Relaxed structures from a DFT study of one V atom on free-standing monolayer 1T-HfSe2 with two Se vacancies, one in each face and as close as they can be

They can include metastable forms and reference structures, such as a clean host or a free molecule. Learned potentials proposed many of the starting structures, and made any amorphous part.

A slab (Hf16Se30V, net moment 3 μB), relaxed in r2SCAN+rVV10:
47
Lattice="15.019 0 0 -7.5095 13.0068 0 0 0 17" pbc="T T F"
Se 0.948 2.791 6.592
Se 12.16 2.769 6.842
Se 4.747 2.779 6.884
Se -0.963 5.987 6.876
Se 2.887 5.99 6.898
Se -4.786 12.391 6.933
Se -0.946 12.489 6.913
Se 8.457 2.716 6.994
Se 6.592 5.999 7.047
Se 10.272 5.973 6.969
Se -2.861 9.202 6.96
Se 0.951 9.217 6.959
Se 2.895 12.408 7.029
Se 4.724 9.272 7.095
Se 8.418 9.299 7.096
Hf 2.741 1.682 8.212
Hf -0.851 1.911 8.281
Hf 0.959 4.871 8.362
Hf 10.352 1.643 8.506
Hf 6.55 1.655 8.539
Hf 4.686 4.842 8.538
Hf 12.198 4.878 8.461
Hf 2.758 8.023 8.516
Hf -0.951 8.095 8.452
Hf -2.776 11.406 8.483
Hf 0.851 11.394 8.496
Hf 8.454 4.866 8.61
Hf -4.649 8.052 8.552
Hf 6.56 8.084 8.663
Hf -6.377 11.288 8.692
Hf 4.418 11.21 8.789
Se 12.506 0.55 9.824
Se 4.546 0.58 9.958
Se 0.902 6.97 10.037
Se 8.462 0.551 10.066
Se 2.745 3.7 10.05
Se -0.884 3.81 10.054
Se 6.544 3.77 10.128
Se 10.386 3.764 10.1
Se -2.784 7.041 10.093
Se 4.642 7.026 10.144
Se -0.963 10.293 10.052
Se 6.604 10.45 10.085
Se 8.474 7.034 10.166
Se 2.648 10.22 10.227
Se -4.614 10.312 10.178
V 0.899 1.919 10.408

A slab (Hf16Se30V, net moment 3 μB), relaxed in r2SCAN+rVV10:
47
Lattice="15.019 0 0 -7.5095 13.0068 0 0 0 17" pbc="T T F"
Se 0.927 2.665 6.807
Se 12.121 2.705 6.831
Se -0.968 5.946 6.822
Se -2.845 9.199 6.822
Se 8.402 9.153 6.836
Se -4.74 12.48 6.809
Se 4.752 2.747 6.873
Se 8.442 2.714 6.944
Se 10.285 5.941 6.87
Se 2.866 5.972 6.857
Se 6.57 5.96 6.945
Se 0.96 9.227 6.881
Se -0.907 12.506 6.856
Se 4.714 9.313 6.99
Se 2.909 12.437 6.988
Hf 2.928 1.692 8.286
Hf -0.999 1.831 8.297
Hf -6.42 11.232 8.307
Hf 0.944 4.921 8.367
Hf 12.148 4.916 8.421
Hf -0.963 8.117 8.354
Hf 2.779 8.073 8.438
Hf 10.331 8.066 8.422
Hf -2.775 11.367 8.369
Hf 0.869 11.381 8.438
Hf 6.605 1.628 8.523
Hf 10.289 1.645 8.497
Hf 4.71 4.91 8.524
Hf 8.441 4.876 8.545
Hf 6.567 8.092 8.498
Hf 4.458 11.25 8.735
Se 4.587 0.522 9.951
Se 12.307 0.565 10.024
Se 2.744 3.715 9.951
Se -0.904 3.751 9.959
Se 0.895 7.015 9.974
Se -2.806 7.052 9.99
Se -4.708 10.347 9.963
Se -0.987 10.277 9.975
Se 6.642 10.388 10.025
Se 8.432 0.516 10.067
Se 6.555 3.787 10.082
Se 10.356 3.796 10.06
Se 4.661 7.049 10.067
Se 8.463 7.075 10.061
Se 2.68 10.221 10.16
V 7.249 12.864 10.193

A slab (Hf16Se30V, net moment 1 μB), relaxed in r2SCAN+rVV10:
47
Lattice="15.019 0 0 -7.5095 13.0068 0 0 0 17" pbc="T T F"
Se 4.77 2.756 6.832
Se 0.883 2.62 6.921
Se 12.121 2.697 6.873
Se 10.292 5.944 6.881
Se -0.961 5.952 6.866
Se 2.842 5.983 6.886
Se -2.838 9.202 6.866
Se 0.967 9.231 6.903
Se 8.394 9.152 6.873
Se -4.801 12.465 6.921
Se -0.909 12.48 6.886
Se 8.444 2.707 6.954
Se 6.564 5.963 6.954
Se 4.727 9.325 7.024
Se 2.927 12.441 7.024
Hf 2.995 1.731 8.27
Hf 13.956 1.808 8.424
Hf 0.933 4.911 8.409
Hf -0.943 8.129 8.391
Hf 8.541 11.186 8.424
Hf -2.792 11.363 8.408
Hf 6.628 1.615 8.518
Hf 10.298 1.637 8.532
Hf 4.711 4.937 8.518
Hf 8.437 4.873 8.533
Hf 12.152 4.926 8.461
Hf 2.805 8.111 8.475
Hf 6.565 8.103 8.532
Hf 10.339 8.064 8.461
Hf 0.915 11.385 8.475
Hf 4.591 11.324 8.744
Se 4.601 0.545 9.957
Se 2.771 3.716 9.957
Se -0.925 3.806 10.02
Se 0.915 7.03 9.996
Se -2.796 7.059 10.028
Se -4.679 10.307 10.02
Se -0.966 10.287 9.995
Se 8.415 0.525 10.099
Se 6.559 3.789 10.07
Se 10.336 3.825 10.063
Se 4.661 7.028 10.099
Se 8.479 7.042 10.063
V 6.959 12.691 10.106
Se 12.151 0.64 10.162
Se 6.628 10.206 10.161
Se 2.756 10.264 10.168

A slab (Hf16Se30V, net moment 1 μB), relaxed in r2SCAN+rVV10:
47
Lattice="15.019 0 0 -7.5095 13.0068 0 0 0 17" pbc="T T F"
Se 11.955 2.926 6.699
Se 8.51 8.894 6.701
Se 10.22 5.903 6.788
Se 4.692 9.204 6.848
Se 2.805 12.472 6.847
Se 4.718 2.727 6.939
Se 8.361 2.711 6.903
Se 2.776 5.874 6.937
Se 6.526 5.89 6.904
Se 0.92 9.205 6.866
Se -1.036 12.478 6.937
Se -0.904 5.956 6.957
Se -2.805 9.25 6.956
Se 0.8 2.406 7.3
Se -5.029 12.502 7.299
Hf 10.255 1.693 8.354
Hf 6.591 8.038 8.355
Hf 2.767 8.065 8.381
Hf 4.429 11.231 8.427
Hf 0.857 11.374 8.381
Hf 13.606 2.44 8.509
Hf 8.48 4.898 8.513
Hf -2.954 5.119 8.495
Hf -4.554 7.89 8.494
Hf -0.972 8.113 8.471
Hf 8.913 10.569 8.508
V 7.492 13.001 8.489
Hf 6.649 1.636 8.597
Hf 3.079 1.78 8.55
Hf 4.739 4.944 8.598
Hf 0.913 4.971 8.632
Hf -2.749 11.316 8.631
Se 12.519 0.501 9.7
Se 6.691 10.596 9.7
Se 8.538 0.531 10.044
Se 10.312 3.76 10.031
Se 4.727 7.132 10.045
Se 8.411 7.054 10.03
Se 2.786 10.283 10.037
Se 4.7 0.541 10.133
Se 2.817 3.804 10.133
Se 6.586 3.804 10.113
Se 0.983 7.122 10.079
Se -0.853 10.301 10.079
Se -2.711 7.109 10.2
Se -1 4.128 10.301
Se -4.438 10.081 10.299

A slab (Hf16Se30V, net moment 3 μB), relaxed in r2SCAN+rVV10:
47
Lattice="15.019 0 0 -7.5095 13.0068 0 0 0 17" pbc="T T F"
Se 4.911 2.839 6.788
Se 0.881 2.706 6.899
Se -0.979 5.973 6.91
Se 2.863 6.002 6.883
Se 6.641 5.957 6.948
Se 8.392 9.058 6.867
Se -2.864 9.237 6.928
Se -0.948 12.484 6.949
Se 12.287 2.631 7.042
Se 8.555 2.698 7.005
Se 10.348 5.915 6.958
Se 0.92 9.239 6.95
Se 4.72 9.3 7.041
Se 2.891 12.435 7.074
Se -4.894 12.526 7.216
Hf 3.006 1.987 8.207
Hf 0.957 4.964 8.427
Hf 8.307 11.034 8.442
Hf 6.637 1.664 8.52
Hf -2.826 4.922 8.548
Hf 4.783 4.954 8.516
Hf -0.966 8.124 8.463
Hf 2.769 8.086 8.467
Hf 10.325 8.062 8.508
Hf -2.777 11.337 8.514
Hf 0.864 11.384 8.516
Hf 10.343 1.613 8.633
Hf -0.905 1.771 8.607
Hf 8.49 4.862 8.595
Hf 6.548 8.015 8.57
Hf 4.459 11.228 8.795
V -5.268 12.848 9.808
Se 4.647 0.651 10.006
Se 2.815 3.824 10.001
Se 0.912 7.045 10.048
Se 8.434 0.53 10.129
Se 12.374 0.495 10.085
Se -0.842 3.8 10.11
Se 6.577 3.797 10.102
Se -2.804 7.049 10.099
Se 4.641 7.035 10.11
Se 8.468 7.038 10.129
Se -4.787 10.306 10.089
Se -0.99 10.293 10.103
Se 6.538 10.265 10.128
Se 10.38 3.79 10.157
Se 2.665 10.209 10.213

A slab (Hf16Se30V, net moment 1 μB), relaxed in r2SCAN+rVV10:
47
Lattice="15.019 0 0 -7.5095 13.0068 0 0 0 17" pbc="T T F"
Se 8.514 2.756 6.69
Se 6.566 5.999 6.737
Se 10.362 6.013 6.718
Se -2.832 9.259 6.69
Se -0.915 12.503 6.703
Se 4.651 2.713 6.774
Se -0.862 5.97 6.846
Se 2.748 6.019 6.829
Se 0.977 9.286 6.761
Se 8.42 9.35 6.821
Se 4.755 9.38 6.836
Se 12.348 2.673 6.862
Se 2.97 12.505 6.872
Se -4.818 12.554 6.87
Hf 6.682 1.674 8.252
Hf 10.281 1.689 8.334
Hf 8.458 4.931 8.306
Hf -2.848 4.993 8.346
Hf 4.719 4.952 8.319
Hf 6.596 8.135 8.32
Hf -4.697 8.158 8.327
Hf -0.961 8.269 8.27
Hf 2.882 8.25 8.333
Hf -2.769 11.371 8.266
Hf 0.951 11.448 8.292
Hf 3.138 1.54 8.495
Hf 0.951 5.289 8.59
Hf -6.476 11.319 8.571
Hf 4.636 11.371 8.592
Hf 13.757 1.708 8.767
Se 2.746 3.787 9.785
Se 8.426 0.597 9.892
Se 0.969 0.733 9.865
Se 6.581 3.829 9.855
Se 10.317 3.868 9.878
Se 8.474 7.045 9.893
Se -2.806 7.127 9.882
Se 4.695 7.054 9.902
Se -0.927 10.372 9.862
Se 4.843 0.521 9.982
Se -0.917 3.921 9.991
Se 0.928 7.303 10.039
Se -4.614 10.316 9.999
Se 2.765 10.346 10.027
Se 6.616 10.082 10.106
Se 11.97 0.641 10.273
V 6.541 12.416 10.31

A slab (Hf16Se30V, net moment 1 μB), relaxed in r2SCAN+rVV10:
47
Lattice="15.019 0 0 -7.5095 13.0068 0 0 0 17" pbc="T T F"
Se 8.451 9.048 6.53
Se 10.239 5.947 6.637
Se -2.733 9.199 6.635
Se 8.405 2.724 6.718
Se 0.993 9.162 6.697
Se 2.925 12.413 6.682
Se -4.66 12.545 6.716
Se -0.885 12.491 6.66
Se 4.694 2.744 6.779
Se 12.112 2.854 6.779
Se 6.557 5.898 6.804
Se 4.721 9.189 6.755
Se 2.733 5.788 6.919
Se -0.784 5.866 6.869
Se 0.454 2.002 7.941
Hf -6.237 11.021 8.063
Hf 10.24 1.564 8.193
Hf -4.572 8.04 8.199
Hf -2.697 11.333 8.183
Hf 0.918 11.341 8.207
Hf 6.671 1.621 8.34
Hf -2.873 5.209 8.311
Hf 2.829 8.029 8.261
Hf -0.92 8.133 8.268
Hf 6.648 8.074 8.272
Hf 3.074 1.645 8.352
Hf 8.529 4.882 8.354
Hf 4.513 11.216 8.375
Hf 4.755 4.901 8.472
Hf 0.869 4.901 8.73
Hf 13.198 2.534 9.051
V 6.93 12.894 9.086
Se 6.742 10.423 9.713
Se 8.528 7.066 9.841
Se -4.598 10.298 9.804
Se -0.886 10.33 9.822
Se 4.723 0.473 9.878
Se 8.472 0.494 9.86
Se 6.673 3.748 9.928
Se 10.475 3.722 9.853
Se 4.768 7.093 9.917
Se 2.774 10.236 9.902
Se 12.095 0.398 9.973
Se 2.897 3.707 10.009
Se 1.001 7.182 9.972
Se -2.796 7.281 9.951
Se -1.029 4.464 10.47

A slab (Hf16Se30V, net moment 1 μB), relaxed in r2SCAN+rVV10:
47
Lattice="15.019 0 0 -7.5095 13.0068 0 0 0 17" pbc="T T F"
Se 11.668 3.119 6.533
Se 1.116 2.734 7.019
Se 8.299 2.724 7.03
Se 2.85 12.351 6.99
Se 4.768 2.717 7.095
Se -0.951 5.8 7.142
Se 2.847 5.918 7.136
Se 10.114 6.062 7.053
Se 0.926 9.102 7.07
Se 4.738 9.151 7.122
Se -1.016 12.425 7.08
Se 6.518 5.932 7.178
Se 8.4 9.13 7.198
Se -2.874 9.154 7.158
Se -4.89 12.38 7.284
V 0.384 0.446 7.902
Hf -1.282 2.837 7.95
Hf 10.337 1.694 8.272
Hf 0.887 11.339 8.529
Hf 3.047 1.701 8.619
Hf -0.981 8.063 8.644
Hf 4.548 11.167 8.648
Hf 6.65 1.564 8.739
Hf 8.434 4.861 8.735
Hf 11.95 5.089 8.687
Hf 2.77 8.041 8.66
Hf -2.805 11.288 8.724
Hf 1.037 4.925 8.801
Hf 4.738 4.875 8.792
Hf 6.551 8 8.817
Hf 10.344 7.984 8.8
Hf 8.59 10.916 8.935
Se 13.059 0.605 9.064
Se 8.639 0.527 10.083
Se 10.333 3.611 10.132
Se 4.696 0.507 10.241
Se -1.016 3.941 10.219
Se -0.879 10.279 10.195
Se 2.787 10.315 10.222
Se 2.804 3.674 10.314
Se 6.587 3.72 10.305
Se 4.644 7.011 10.34
Se 0.947 7.089 10.28
Se 6.485 10.307 10.284
Se 8.421 6.968 10.363
Se -2.762 7.109 10.359
Se -4.555 10.215 10.467
